Relaxed structures from a DFT study of an O vacancy near the interface of Al2O3 on Al0.25Ga0.75N(0001)

They can include metastable forms and reference structures, such as a clean host or a free molecule. Learned potentials proposed many of the starting structures, and made any amorphous part.

A periodic cell (Al71Ga56H4N75O78, charge +2), relaxed in r2SCAN:
284
Lattice="11.4785 0 0 -0.4415 11.47 0 -0.3357 -0.4538 23.5157" pbc="T T T"
N 3.475 0.87 0.019
N 5.552 3.172 0.023
N 2.505 3.996 0.124
N 10.922 4.79 0.148
N 7.809 5.487 0.055
N 0.785 10.075 0.056
N 0.339 1.676 0.198
N 8.703 2.395 0.153
N 4.688 6.282 0.193
N 6.897 8.588 0.179
N 6.518 0.159 0.315
N 1.713 7.072 0.285
N 10.011 7.837 0.337
N 3.927 9.317 0.256
N 9.094 10.915 0.332
Al 5.156 1.448 0.731
Ga 2.165 2.171 0.726
Ga 7.328 3.711 0.694
Ga 10.456 2.992 0.765
Ga 4.297 4.458 0.77
Ga 1.202 5.249 0.824
Ga 9.538 5.996 0.826
Ga 6.512 6.762 0.782
Ga 2.546 10.612 0.769
Ga 10.941 11.331 0.805
Al 8.265 0.715 0.885
Al 3.464 7.564 0.854
Ga 0.332 8.342 0.858
Ga 8.641 9.09 0.909
Al 5.645 9.832 0.863
N 5.161 1.394 2.672
N 2.144 2.166 2.701
N 10.502 2.964 2.712
N 7.383 3.725 2.686
N 4.306 4.488 2.726
N 6.507 6.796 2.735
N 3.386 7.554 2.738
N 5.647 9.89 2.748
N 2.542 10.665 2.725
N 10.939 11.369 2.748
N 8.227 0.683 2.761
N 1.227 5.3 2.77
N 9.592 6.01 2.771
N 0.38 8.302 2.797
N 8.708 9.09 2.821
Al 6.491 0.182 3.34
Al 3.434 0.931 3.337
Ga 5.627 3.193 3.326
Ga 2.541 3.972 3.346
Ga 3.858 9.36 3.35
Ga 0.358 1.696 3.354
Ga 8.722 2.474 3.356
Ga 10.935 4.743 3.381
Ga 7.814 5.5 3.364
Ga 4.74 6.28 3.359
Al 1.671 7.042 3.381
Ga 10.054 7.805 3.382
Ga 6.937 8.578 3.409
Ga 0.798 10.113 3.394
Ga 9.153 10.892 3.388
N 6.519 0.18 5.242
N 3.41 0.9 5.258
N 0.32 1.729 5.317
N 8.783 2.48 5.316
N 5.647 3.221 5.288
N 2.552 3.98 5.301
N 10.924 4.707 5.342
N 7.808 5.547 5.319
N 4.796 6.315 5.321
N 1.664 7.036 5.281
N 10.031 7.84 5.333
N 3.839 9.385 5.304
N 0.829 10.13 5.341
N 9.173 10.843 5.342
N 6.987 8.563 5.362
Ga -0.086 -0.077 5.944
Ga 8.286 0.684 5.915
Ga 5.182 1.436 5.9
Ga 2.108 2.198 5.942
Al 10.505 2.96 5.943
Ga 7.419 3.737 5.92
Ga 4.324 4.51 5.902
Ga 1.222 5.249 5.938
Ga 9.605 6.027 5.914
Al 6.531 6.809 5.915
Ga 3.43 7.581 5.917
Ga 0.344 8.332 5.921
Al 8.736 9.092 5.922
Ga 5.632 9.87 5.909
Al 2.556 10.635 5.918
N 6.546 6.817 7.812
N 8.768 9.112 7.824
N 2.586 10.616 7.826
N -0.04 -0.037 7.906
N 8.299 0.713 7.877
N 5.186 1.46 7.858
N 2.091 2.246 7.935
N 10.512 2.909 7.863
N 7.461 3.71 7.882
N 4.29 4.508 7.86
N 1.259 5.217 7.919
N 9.629 6.017 7.864
N 3.436 7.621 7.883
N 0.35 8.329 7.874
N 5.592 9.88 7.864
Ga 5.658 3.248 8.445
Ga 4.776 6.311 8.423
Ga 6.979 8.635 8.424
Ga 6.523 0.195 8.487
Ga 3.427 0.931 8.494
Al 0.361 1.7 8.511
Al 8.763 2.448 8.459
Al 2.59 3.993 8.494
Ga 10.919 4.725 8.492
Ga 7.857 5.533 8.469
Ga 1.662 7.044 8.463
Ga 10.065 7.799 8.485
Al 3.867 9.38 8.462
Ga 0.822 10.109 8.505
Ga 9.213 10.904 8.478
N 8.803 2.456 10.355
N 5.661 3.293 10.398
N 2.678 4.031 10.444
N 7.834 5.561 10.435
N 4.797 6.312 10.371
N 1.644 7.015 10.429
N 10.071 7.766 10.448
N 6.975 8.732 10.367
N 3.868 9.397 10.381
N 9.254 10.917 10.434
N 6.488 0.2 10.453
N 3.428 0.903 10.481
N 0.367 1.701 10.463
N 10.879 4.697 10.482
N 0.876 10.072 10.478
Ga 7.471 3.731 10.935
Ga 1.205 5.207 10.934
Ga 6.544 6.912 10.945
Ga 3.441 7.575 10.889
Ga 5.191 1.524 11.007
Ga 2.148 2.24 11.011
Al 10.499 2.916 10.998
Al 4.446 4.583 11.009
Ga 8.793 9.145 10.957
Al 5.612 9.914 10.979
Ga -0.018 -0.139 11.14
Ga 8.3 0.68 11.079
Ga 0.346 8.294 11.077
Al 2.58 10.612 11.093
Ga 9.563 6.019 11.175
H 8.268 0.626 12.616
O 3.268 7.155 12.718
O 6.638 7.486 12.711
O 5.327 9.931 12.735
O 10.566 2.913 12.81
O 7.55 3.461 12.81
O 4.935 4.78 12.772
O 9.218 9.023 12.794
O 4.922 2.051 12.856
O 0.995 5.133 12.857
O 2.626 10.804 12.886
O 2.047 2.479 12.973
O 8.987 6.144 13.048
O 0.409 8 13.021
O -0.177 10.861 12.977
Al 1.605 6.729 13.437
Al 8.255 7.764 13.503
Al 5.891 3.412 13.639
Al 0.663 3.491 13.579
Al 9.004 2.967 13.796
Al 4.173 6.017 13.808
Al 5.546 8.493 13.814
Al 3.506 2.189 13.95
Al 10.739 9.317 13.866
Al 4.176 10.819 13.863
Al 1.678 -0.244 14.155
O 8.856 1.384 14.626
O 2.657 5.995 14.718
O 5.684 0.424 14.817
O 5.244 6.94 14.792
O 7.095 8.655 14.771
O 3.262 0.68 14.919
O 4.315 3.515 14.885
O 9.743 4.178 14.917
Al 9.083 5.797 14.863
O 4.264 9.342 14.87
O 9.526 7.537 15.026
O 0.572 0.866 15.076
O 6.948 2.988 15.114
O 0.807 9.72 15.087
O 9.59 10.212 15.101
Al 10.296 0.472 15.234
O 0.781 3.433 15.329
Al 7.19 1.11 15.433
O 7.418 5.712 15.632
Al 8.138 9.589 15.891
Al 6.566 7.29 16.045
Al -0.38 4.599 16.22
O 0.474 6.128 16.154
Al 4.605 0.767 16.363
Al 2.165 6.277 16.368
O 7.376 11.062 16.412
Al 7.225 4.099 16.463
Al 0.595 1.968 16.576
Al 4.198 3.865 16.636
Al 3.972 8.996 16.562
O 2.426 8.04 16.676
Al 0.968 9.153 16.739
O 10.373 1.275 16.78
O 9.643 5.698 16.881
Al 9.671 7.464 16.945
O 6.223 1.392 17.022
O 7.993 8.174 16.991
O 3.791 2.232 17.142
O 5.281 7.906 17.192
O 3.062 5.08 17.31
O 10.802 8.789 17.288
O 3.969 10.66 17.27
O 5.745 4.403 17.364
O -0.206 3.42 17.546
O 8.486 3.662 17.622
Al 7.183 0.296 17.939
O 1.516 1.333 18.011
Al 9.624 2.349 17.955
O 1.552 9.812 18.324
Al 9.034 5.249 18.591
O 8.498 1.113 18.66
Al 3.222 2.204 18.838
O 9.708 7.166 18.881
Al 5.029 7.568 18.931
Al 10.254 9.208 18.99
Al 1.51 -0.093 19.105
O 5.894 10.705 19.066
O 2.059 3.574 19.242
Al 5.78 4.547 19.229
Al 2.831 5.222 19.249
O 1.569 6.558 19.199
O 3.704 8.724 19.184
O 8.655 10.023 19.178
Al 4.075 10.562 19.214
O -0.647 10.92 19.176
O 4.543 5.924 19.296
Al 0.238 3.386 19.367
O 3.381 0.498 19.47
O 10.557 2.06 19.484
O 10.607 4.866 19.463
Al 1.91 8.368 19.49
Al 9.841 0.386 19.587
O 4.717 3.142 19.573
O 7.485 5.104 19.552
Al -0.245 6.59 19.737
Al 7.089 9.589 19.713
O 6.465 7.998 19.776
O 0.106 8.44 19.96
O 1.567 -0.378 21.014
O 6.69 2.001 21.211
O 0.494 3.549 21.233
O 2.961 5.069 21.168
O 3.962 10.5 21.177
O 9.268 0.518 21.295
O 5.742 4.682 21.342
O 2.041 8.538 21.314
O 3.34 2.181 21.442
Al 5.176 2.801 21.456
O 8.908 3.767 21.469
Al 7.56 5.037 21.539
O 10.774 6.28 21.475
O 7.211 9.661 21.48
Al 3.153 0.35 21.564
O 7.983 6.831 21.589
O 4.793 7.551 21.573
O 9.985 9.183 21.608
Al 0.458 9.491 21.631
Al 8.306 2.03 21.778
Al 2.192 3.553 21.761
Al 10.553 4.461 21.78
Al 4.409 5.815 21.848
Al 6.592 7.984 21.756
Al 3.643 8.904 21.916
Al 9.583 7.457 22.034
Al 8.716 10.384 22.035
H -0.006 1.202 22.692
H 6.212 -0.315 22.805
H 1.348 6.635 22.78

A periodic cell (Al71Ga56H4N75O78), relaxed in r2SCAN:
284
Lattice="11.4785 0 0 -0.4415 11.47 0 -0.3357 -0.4538 23.5157" pbc="T T T"
N 3.472 0.872 0.005
N 5.545 3.174 0.004
N 7.804 5.488 0.038
N 0.777 10.076 0.049
N 8.699 2.395 0.143
N 2.5 4 0.117
N 10.92 4.792 0.131
N 0.336 1.677 0.185
N 4.679 6.283 0.188
N 6.888 8.59 0.165
N 3.921 9.318 0.245
N 6.514 0.16 0.303
N 1.709 7.075 0.275
N 10.004 7.84 0.33
N 9.086 10.919 0.319
Al 5.152 1.449 0.724
Ga 2.16 2.172 0.725
Ga 7.324 3.713 0.69
Ga 10.456 2.995 0.76
Ga 4.292 4.459 0.771
Ga 1.197 5.253 0.822
Ga 9.535 5.996 0.821
Ga 6.509 6.762 0.778
Ga 2.54 10.614 0.767
Ga 10.936 11.334 0.802
Al 8.261 0.717 0.881
Al 3.458 7.566 0.853
Ga 0.327 8.343 0.857
Ga 8.634 9.093 0.906
Al 5.639 9.834 0.856
N 5.162 1.393 2.659
N 2.147 2.166 2.693
N 10.507 2.965 2.703
N 7.384 3.725 2.675
N 4.307 4.488 2.719
N 6.509 6.796 2.726
N 3.387 7.554 2.732
N 5.649 9.89 2.737
N 2.542 10.665 2.718
N 10.94 11.367 2.741
N 8.229 0.682 2.752
N 1.229 5.302 2.763
N 9.596 6.01 2.763
N 0.383 8.3 2.791
N 8.712 9.089 2.814
Al 6.494 0.181 3.336
Al 3.437 0.93 3.335
Ga 5.629 3.193 3.325
Ga 2.541 3.973 3.35
Ga 0.361 1.694 3.357
Ga 8.726 2.474 3.353
Ga 10.94 4.743 3.386
Ga 7.819 5.5 3.364
Ga 4.743 6.279 3.362
Al 1.675 7.042 3.384
Ga 10.059 7.804 3.389
Ga 6.941 8.577 3.408
Ga 3.861 9.359 3.352
Ga 0.799 10.11 3.399
Ga 9.156 10.891 3.392
N 6.531 0.176 5.232
N 3.418 0.896 5.251
N 0.327 1.722 5.315
N 8.795 2.477 5.307
N 5.656 3.216 5.28
N 2.558 3.979 5.299
N 10.938 4.705 5.343
N 7.821 5.545 5.314
N 4.806 6.314 5.318
N 1.676 7.034 5.278
N 10.047 7.836 5.338
N 3.849 9.383 5.3
N 0.838 10.122 5.343
N 9.184 10.835 5.34
N 7.001 8.559 5.356
Ga 8.299 0.68 5.915
Ga 5.192 1.43 5.898
Ga 2.117 2.197 5.947
Al 10.517 2.958 5.945
Ga 7.429 3.734 5.918
Ga 4.33 4.506 5.904
Ga 9.62 6.024 5.928
Al 6.543 6.806 5.914
Ga 3.437 7.579 5.93
Ga 0.362 8.322 5.949
Al 8.75 9.085 5.93
Ga 5.645 9.866 5.91
Al 2.565 10.631 5.921
Ga -0.075 -0.085 5.956
Ga 1.236 5.254 5.958
N 6.568 6.81 7.804
N 8.789 9.102 7.829
N 2.6 10.61 7.822
N -0.021 -0.05 7.915
N 8.317 0.708 7.872
N 5.199 1.453 7.85
N 2.1 2.244 7.937
N 10.525 2.904 7.858
N 7.475 3.705 7.875
N 4.297 4.497 7.857
N 1.282 5.227 7.939
N 9.654 6.011 7.875
N 3.457 7.624 7.892
N 0.383 8.31 7.906
N 5.614 9.877 7.858
Ga 5.671 3.241 8.44
Ga 4.794 6.304 8.418
Ga 6.997 8.626 8.431
Ga 6.541 0.193 8.483
Ga 3.44 0.924 8.494
Al 0.371 1.693 8.514
Al 8.778 2.445 8.454
Al 2.598 3.99 8.51
Ga 10.948 4.718 8.515
Ga 7.878 5.527 8.474
Ga 1.706 7.04 8.544
Ga 10.092 7.792 8.515
Al 3.89 9.385 8.468
Ga 0.845 10.094 8.535
Ga 9.228 10.894 8.487
N 8.813 2.451 10.345
N 4.829 6.287 10.345
N 6.52 0.207 10.444
N 5.676 3.279 10.39
N 7.867 5.546 10.437
N 6.992 8.719 10.371
N 3.911 9.432 10.37
N 9.269 10.902 10.443
N 3.444 0.892 10.476
N 0.371 1.687 10.461
N 2.688 4.015 10.464
N 10.915 4.678 10.5
N 10.109 7.757 10.481
N 0.907 10.051 10.515
N 1.735 7.009 10.562
Ga 7.481 3.725 10.93
Ga 6.567 6.889 10.947
Ga 5.204 1.514 11.003
Ga 2.156 2.22 10.998
Al 10.502 2.898 10.997
Al 4.457 4.57 10.984
Ga 1.232 5.195 11.027
Ga 3.551 7.614 10.957
Ga 8.809 9.127 10.973
Al 5.651 9.926 10.976
Ga 0.002 -0.155 11.14
Ga 8.322 0.677 11.073
Al 2.613 10.61 11.109
Ga 9.594 6 11.19
Ga 0.388 8.262 11.166
H 8.29 0.66 12.612
O 4.902 4.768 12.749
O 6.724 7.41 12.713
O 4.059 7.559 12.733
O 5.445 9.968 12.736
O 10.502 2.793 12.821
O 7.518 3.459 12.815
O 9.2 9.043 12.825
O 4.913 2.044 12.851
O 0.812 4.97 12.935
O 2.678 10.831 12.917
O 2.021 2.377 12.971
O -0.154 10.842 12.984
O 9.042 6.131 13.09
O 0.283 7.926 13.141
Al 8.264 7.758 13.523
Al 0.603 3.298 13.588
Al 5.847 3.423 13.63
Al 4.214 6.103 13.704
Al 5.446 8.363 13.677
Al 8.952 2.94 13.793
Al 4.26 10.756 13.825
Al 3.495 2.151 13.943
Al 0.954 6.45 13.884
Al 10.711 9.349 13.882
Al 1.683 -0.218 14.168
O 2.644 6.167 14.467
O 8.79 1.379 14.662
O 5.607 0.451 14.827
O 7.04 8.617 14.757
O 4.284 3.486 14.873
O 9.714 4.145 14.933
Al 9.079 5.784 14.872
O 5.264 6.813 14.873
O 4.298 9.323 14.865
O 3.16 0.734 15
O 0.501 0.875 15.052
O 6.907 3.007 15.122
O 9.488 7.533 15.067
O 0.784 9.765 15.117
O 9.546 10.215 15.131
Al 10.239 0.476 15.251
O 0.783 3.382 15.335
Al 7.122 1.124 15.441
O 0.526 6.087 15.648
O 7.485 5.727 15.753
Al 8.051 9.595 15.853
Al 6.538 7.295 16.039
Al -0.38 4.562 16.153
Al 2.243 6.32 16.178
Al 4.525 0.779 16.361
O 7.309 11.067 16.404
Al 7.19 4.103 16.478
Al 3.969 9.008 16.534
Al 0.586 1.948 16.576
Al 4.168 3.868 16.603
O 2.397 8.041 16.647
Al 0.959 9.185 16.747
O 10.351 1.286 16.793
O 9.834 5.731 16.904
O 6.168 1.4 17.03
Al 9.601 7.495 16.951
O 7.952 8.219 17.01
O 3.759 2.258 17.169
O 3.006 5.117 17.197
O 5.259 7.933 17.2
O 10.814 8.742 17.306
O 3.93 10.66 17.27
O 5.706 4.39 17.369
O -0.197 3.445 17.533
O 8.496 3.71 17.607
Al 7.142 0.307 17.935
Al 9.6 2.371 17.948
O 1.485 1.333 18.022
O 1.538 9.818 18.334
O 8.467 1.131 18.642
Al 9.039 5.265 18.586
Al 3.233 2.223 18.869
O 9.648 7.166 18.899
Al 5.003 7.572 18.922
Al 10.235 9.219 18.992
Al 1.494 -0.085 19.113
O 5.87 10.705 19.062
O 2.058 3.604 19.197
Al 5.762 4.552 19.227
Al 2.793 5.253 19.221
O 4.505 5.92 19.247
O 1.523 6.567 19.17
O 3.675 8.719 19.189
O 8.637 10.038 19.165
Al 4.049 10.557 19.204
O -0.666 10.928 19.165
Al 0.236 3.391 19.348
O 3.366 0.502 19.467
O 10.534 2.076 19.468
O 10.596 4.869 19.473
O 7.473 5.106 19.54
Al 1.884 8.372 19.489
Al 9.816 0.396 19.565
O 4.725 3.135 19.59
Al -0.28 6.601 19.739
Al 7.072 9.584 19.694
O 6.442 7.994 19.768
O 0.08 8.442 19.956
O 1.55 -0.379 21.009
O 2.942 5.082 21.148
O 6.688 2.007 21.203
O 0.495 3.551 21.209
O 3.941 10.497 21.166
O 9.253 0.522 21.276
O 5.727 4.7 21.326
O 2.018 8.535 21.309
O 3.314 2.187 21.417
Al 5.173 2.804 21.459
O 8.9 3.77 21.455
Al 7.551 5.043 21.532
O 10.761 6.287 21.473
O 7.198 9.662 21.461
Al 3.139 0.352 21.561
O 7.971 6.837 21.577
O 4.774 7.548 21.557
O 9.968 9.189 21.595
Al 0.44 9.493 21.636
Al 6.577 7.986 21.748
Al 8.302 2.037 21.775
Al 2.183 3.565 21.763
Al 10.547 4.462 21.764
Al 4.389 5.817 21.852
Al 3.624 8.902 21.908
Al 9.567 7.463 22.033
Al 8.701 10.391 22.024
H -0.007 1.202 22.679
H 6.209 -0.313 22.793
H 1.343 6.639 22.77

A periodic cell (Al71Ga56H4N75O78, charge +1, net moment 1 μB), relaxed in r2SCAN:
284
Lattice="11.4785 0 0 -0.4415 11.47 0 -0.3357 -0.4538 23.5157" pbc="T T T"
N 3.472 0.872 0.01
N 5.547 3.174 0.011
N 7.806 5.487 0.043
N 8.703 2.395 0.148
N 2.502 3.999 0.121
N 10.923 4.79 0.135
N 0.779 10.075 0.054
N 0.338 1.676 0.192
N 4.682 6.282 0.192
N 6.891 8.589 0.169
N 3.921 9.317 0.249
N 6.516 0.159 0.307
N 1.71 7.074 0.281
N 10.007 7.838 0.334
N 9.089 10.917 0.322
Al 5.154 1.448 0.726
Ga 2.162 2.172 0.727
Ga 7.327 3.712 0.691
Ga 10.458 2.993 0.764
Ga 4.295 4.458 0.774
Ga 1.199 5.252 0.825
Ga 9.538 5.995 0.823
Ga 6.511 6.762 0.78
Ga 2.542 10.613 0.769
Ga 10.937 11.332 0.806
Al 8.263 0.715 0.883
Al 3.46 7.565 0.856
Ga 0.329 8.342 0.86
Ga 8.637 9.091 0.908
Al 5.641 9.832 0.858
N 5.164 1.392 2.664
N 2.148 2.165 2.697
N 10.509 2.963 2.708
N 7.386 3.724 2.679
N 4.308 4.486 2.723
N 6.511 6.794 2.73
N 3.389 7.552 2.736
N 5.651 9.888 2.741
N 2.544 10.663 2.722
N 10.942 11.366 2.745
N 8.232 0.68 2.756
N 1.231 5.3 2.767
N 9.598 6.008 2.766
N 0.384 8.299 2.795
N 8.714 9.087 2.817
Al 6.496 0.179 3.337
Al 3.438 0.928 3.337
Ga 5.631 3.191 3.325
Ga 0.362 1.692 3.358
Ga 8.727 2.472 3.355
Ga 2.542 3.971 3.352
Ga 10.941 4.741 3.388
Ga 7.821 5.499 3.364
Ga 4.745 6.278 3.363
Al 1.676 7.041 3.386
Ga 10.06 7.802 3.39
Ga 6.943 8.575 3.409
Ga 3.863 9.357 3.354
Ga 0.801 10.108 3.401
Ga 9.158 10.888 3.393
N 6.532 0.175 5.235
N 3.418 0.895 5.254
N 0.329 1.72 5.318
N 8.796 2.476 5.31
N 5.656 3.216 5.282
N 2.558 3.978 5.303
N 10.94 4.704 5.346
N 7.822 5.543 5.315
N 4.806 6.312 5.321
N 1.677 7.032 5.283
N 10.049 7.834 5.34
N 3.85 9.38 5.303
N 0.839 10.119 5.346
N 9.185 10.835 5.342
N 7.003 8.558 5.358
Ga 8.3 0.678 5.915
Ga 5.193 1.429 5.897
Ga 2.118 2.195 5.948
Al 10.518 2.956 5.946
Ga 7.43 3.732 5.918
Ga 4.331 4.504 5.904
Ga 9.62 6.022 5.927
Al 6.545 6.804 5.914
Ga 3.438 7.577 5.93
Ga 0.363 8.32 5.949
Al 8.751 9.083 5.931
Ga 5.646 9.865 5.909
Al 2.566 10.629 5.922
Ga -0.074 -0.087 5.955
Ga 1.237 5.253 5.959
N 5.201 1.451 7.85
N 6.569 6.808 7.804
N 8.791 9.099 7.831
N 2.6 10.608 7.824
N -0.02 -0.053 7.916
N 8.319 0.705 7.872
N 2.102 2.242 7.938
N 10.528 2.903 7.861
N 7.475 3.704 7.874
N 4.298 4.495 7.857
N 1.281 5.226 7.942
N 9.653 6.01 7.875
N 3.457 7.621 7.893
N 0.384 8.308 7.908
N 5.616 9.874 7.858
Ga 5.672 3.239 8.438
Ga 4.796 6.302 8.417
Ga 6.998 8.624 8.43
Ga 6.542 0.191 8.482
Ga 3.442 0.922 8.493
Al 0.372 1.69 8.514
Al 8.778 2.443 8.453
Al 2.599 3.989 8.508
Ga 10.945 4.717 8.513
Ga 7.878 5.525 8.472
Ga 1.707 7.038 8.542
Ga 10.092 7.79 8.513
Al 3.891 9.383 8.467
Ga 0.846 10.092 8.533
Ga 9.229 10.892 8.486
N 8.812 2.45 10.344
N 4.828 6.285 10.342
N 6.519 0.205 10.442
N 5.676 3.277 10.386
N 7.866 5.543 10.434
N 6.995 8.716 10.371
N 3.91 9.429 10.369
N 9.27 10.901 10.441
N 3.444 0.892 10.474
N 0.373 1.685 10.462
N 2.685 4.016 10.464
N 10.912 4.679 10.499
N 10.11 7.754 10.48
N 0.907 10.047 10.513
N 1.736 7.007 10.561
Ga 7.48 3.722 10.927
Ga 6.566 6.887 10.948
Ga 5.205 1.513 11
Ga 2.158 2.218 10.998
Al 10.502 2.896 10.996
Al 4.458 4.568 10.981
Ga 1.23 5.194 11.019
Ga 3.554 7.613 10.954
Ga 8.81 9.127 10.971
Al 5.652 9.924 10.976
Ga 0.002 -0.158 11.139
Ga 8.322 0.676 11.074
Al 2.614 10.609 11.108
Ga 9.589 6 11.186
Ga 0.388 8.261 11.161
H 8.292 0.654 12.612
O 4.901 4.765 12.746
O 6.728 7.404 12.712
O 4.061 7.555 12.729
O 5.444 9.965 12.735
O 4.913 2.043 12.845
O 10.504 2.796 12.817
O 7.519 3.459 12.81
O 9.205 9.041 12.819
O 0.817 4.973 12.924
O 2.679 10.828 12.913
O 2.024 2.382 12.966
O -0.151 10.838 12.978
O 9.056 6.132 13.082
O 0.289 7.921 13.129
Al 8.269 7.758 13.521
Al 0.604 3.3 13.584
Al 5.848 3.419 13.628
Al 4.219 6.101 13.703
Al 5.448 8.362 13.677
Al 8.952 2.939 13.793
Al 4.26 10.754 13.826
Al 3.497 2.148 13.941
Al 0.96 6.45 13.88
Al 10.713 9.347 13.882
Al 1.684 -0.222 14.168
O 2.647 6.165 14.46
O 8.793 1.377 14.659
O 5.608 0.452 14.823
O 7.044 8.615 14.752
O 4.287 3.484 14.869
O 9.72 4.147 14.924
Al 9.086 5.784 14.87
O 5.266 6.812 14.872
O 4.299 9.32 14.864
O 3.161 0.731 14.995
O 0.503 0.873 15.049
O 6.913 3.008 15.117
O 9.494 7.533 15.06
O 0.783 9.757 15.112
O 9.548 10.214 15.126
Al 10.239 0.475 15.252
O 0.786 3.382 15.329
Al 7.124 1.122 15.439
O 0.528 6.086 15.638
O 7.489 5.727 15.744
Al 8.052 9.595 15.85
Al 6.541 7.295 16.037
Al -0.377 4.56 16.151
Al 2.247 6.319 16.173
Al 4.529 0.777 16.36
O 7.312 11.067 16.403
Al 7.194 4.104 16.474
Al 3.972 9.007 16.535
Al 0.588 1.947 16.574
Al 4.172 3.868 16.602
O 2.398 8.039 16.643
Al 0.961 9.184 16.746
O 10.354 1.289 16.791
O 9.837 5.731 16.896
O 6.172 1.401 17.027
Al 9.603 7.494 16.95
O 7.955 8.216 17.005
O 3.762 2.257 17.166
O 3.008 5.116 17.191
O 5.262 7.931 17.199
O 10.816 8.741 17.303
O 3.932 10.659 17.269
O 5.71 4.393 17.366
O -0.19 3.446 17.531
O 8.501 3.711 17.603
Al 7.144 0.307 17.935
Al 9.603 2.371 17.949
O 1.49 1.331 18.019
O 1.539 9.816 18.333
O 8.47 1.13 18.642
Al 9.044 5.264 18.586
Al 3.237 2.222 18.866
O 9.65 7.161 18.894
Al 5.005 7.572 18.923
Al 10.239 9.221 18.989
Al 1.496 -0.085 19.112
O 5.872 10.704 19.062
O 2.062 3.603 19.198
Al 5.764 4.551 19.225
Al 2.795 5.253 19.223
O 4.507 5.919 19.247
O 1.525 6.566 19.17
O 3.676 8.718 19.19
O 8.64 10.035 19.168
Al 4.052 10.557 19.206
O -0.663 10.929 19.164
Al 0.239 3.391 19.348
O 3.367 0.502 19.469
O 10.537 2.077 19.468
O 10.6 4.868 19.472
O 7.476 5.104 19.539
Al 1.884 8.371 19.49
Al 9.819 0.397 19.567
O 4.728 3.134 19.589
Al -0.279 6.6 19.74
Al 7.074 9.584 19.696
O 6.443 7.995 19.771
O 0.079 8.441 19.956
O 1.551 -0.378 21.011
O 6.69 2.006 21.21
O 0.498 3.55 21.212
O 2.944 5.083 21.152
O 3.942 10.496 21.17
O 9.258 0.522 21.279
O 5.73 4.699 21.329
O 2.018 8.534 21.311
O 3.32 2.187 21.423
Al 5.175 2.804 21.459
O 8.903 3.77 21.459
Al 7.553 5.041 21.532
O 10.762 6.285 21.474
O 7.201 9.662 21.464
Al 3.14 0.352 21.562
O 7.973 6.835 21.58
O 4.776 7.547 21.561
O 9.972 9.188 21.602
Al 0.441 9.493 21.639
Al 6.579 7.985 21.748
Al 8.304 2.036 21.778
Al 2.187 3.564 21.765
Al 10.551 4.461 21.766
Al 4.392 5.816 21.854
Al 3.625 8.901 21.909
Al 9.57 7.461 22.035
Al 8.704 10.39 22.026
H -0.006 1.2 22.686
H 6.212 -0.315 22.797
H 1.345 6.637 22.776
